Relaxed surfaces of SnBiFSe2 (P4/nmm)

Miller indices refer to the conventional cell with roughly a = 4.1 Å, c = 14.5 Å. A slab's termination, or an adsorbate's site, needn't be the most stable one. Unless it was free, the lattice is the bulk crystal's, which may come from another functional.

A (001) slab (2 Bi, 2 F, 4 Se and 2 Sn atoms), relaxed in r2SCAN+rVV10 with the first 4 atoms held:
10
Lattice="4.1085 0 0 0 4.1085 0 0 0 25.6644" pbc="T T F"
Sn 1.027 1.027 11.369
F 3.081 1.027 12.832
F 1.027 3.081 12.832
Sn 3.081 3.081 14.296
Se 1.027 1.027 7.168
Bi 3.081 3.081 7.636
Se 3.081 3.081 10.253
Se 1.027 1.027 15.411
Bi 1.027 1.027 18.029
Se 3.081 3.081 18.496

A (111) slab (8 Bi, 8 F, 16 Se and 8 Sn atoms), relaxed in r2SCAN+rVV10 with the first 16 atoms held:
40
Lattice="5.8103 0 0 2.9052 14.5056 0 0 0 25.2591" pbc="T T F"
Bi 5.81 4.235 10.827
Se 2.905 4.616 10.905
F 4.358 13.342 11.206
F 7.263 13.342 11.206
Se 5.81 7.562 11.508
Bi 2.905 7.944 11.585
Se 2.905 10.53 12.114
Sn 5.81 11.617 12.336
Sn 2.905 14.485 12.923
Se 2.905 1.067 13.145
Bi 2.905 3.653 13.674
Se 5.81 4.034 13.752
F 4.358 12.76 14.053
F 7.263 12.76 14.053
Se 2.905 6.98 14.354
Bi 5.81 7.362 14.432
Se 2.905 2.293 7.469
Sn 5.81 1.095 7.606
Bi 2.905 4.84 8.137
Se 5.81 5.154 8.206
F 4.306 14.095 8.424
F 7.315 14.095 8.424
Se 2.905 8.163 8.813
Bi 5.81 8.529 8.885
Se 5.81 11.098 9.35
Sn 2.905 0.578 9.794
Sn 2.905 12.087 9.78
Se 5.81 1.654 10.302
Se 5.81 9.942 14.957
Sn 2.905 11.018 15.465
Sn 5.81 14.015 15.479
Se 5.81 0.498 15.909
Bi 5.81 3.068 16.374
Se 2.905 3.434 16.446
F 4.409 12.007 16.835
F 7.211 12.007 16.835
Se 5.81 6.442 17.054
Bi 2.905 6.756 17.122
Sn 5.81 10.502 17.653
Se 2.905 9.303 17.79

A (113) slab (10 Bi, 10 F, 20 Se and 10 Sn atoms), relaxed in r2SCAN+rVV10 with the first 18 atoms held:
50
Lattice="5.8103 0 0 2.9052 16.6713 0 0 0 27.7472" pbc="T T F"
Se 5.81 12.031 11.504
Sn 2.905 7.071 11.87
Se 5.81 2.024 12.183
Bi 2.905 2.355 12.387
Bi 5.81 14.281 12.884
Se 2.905 14.612 13.088
Sn 5.81 9.565 13.4
Se 2.905 4.605 13.766
F 1.453 7.559 13.874
F 4.358 7.559 13.874
Se 2.905 10.512 13.981
Sn 5.81 5.552 14.347
Se 2.905 0.505 14.66
Bi 5.81 0.837 14.863
Bi 2.905 12.762 15.361
Se 5.81 13.094 15.564
Sn 2.905 8.047 15.877
Se 5.81 3.087 16.243
Se 5.81 5.085 7.271
Bi 2.905 5.376 7.573
Sn 5.81 12.343 8.77
Se 2.905 7.587 8.881
F 4.403 10.675 9.069
F 7.218 10.675 9.069
Se 2.905 13.54 9.074
Se 2.905 3.373 9.497
Sn 5.81 8.269 9.631
Bi 5.81 3.829 9.679
Bi 2.905 15.742 10.543
Sn 2.905 11.218 10.669
Se 5.81 16.078 10.693
Se 5.81 5.964 11.258
F 4.493 8.886 11.416
F 7.127 8.886 11.416
F 1.317 6.231 16.331
F 4.493 6.231 16.331
Se 5.81 9.153 16.489
Sn 2.905 3.899 17.078
Se 2.905 15.71 17.054
Bi 5.81 16.047 17.204
Sn 5.81 6.848 18.116
Bi 5.81 11.289 18.068
Se 2.905 11.744 18.25
Se 2.905 1.577 18.673
F 1.407 4.442 18.679
F 4.403 4.442 18.679
Se 2.905 7.53 18.866
Sn 5.81 2.774 18.977
Bi 2.905 9.741 20.174
Se 5.81 10.033 20.476
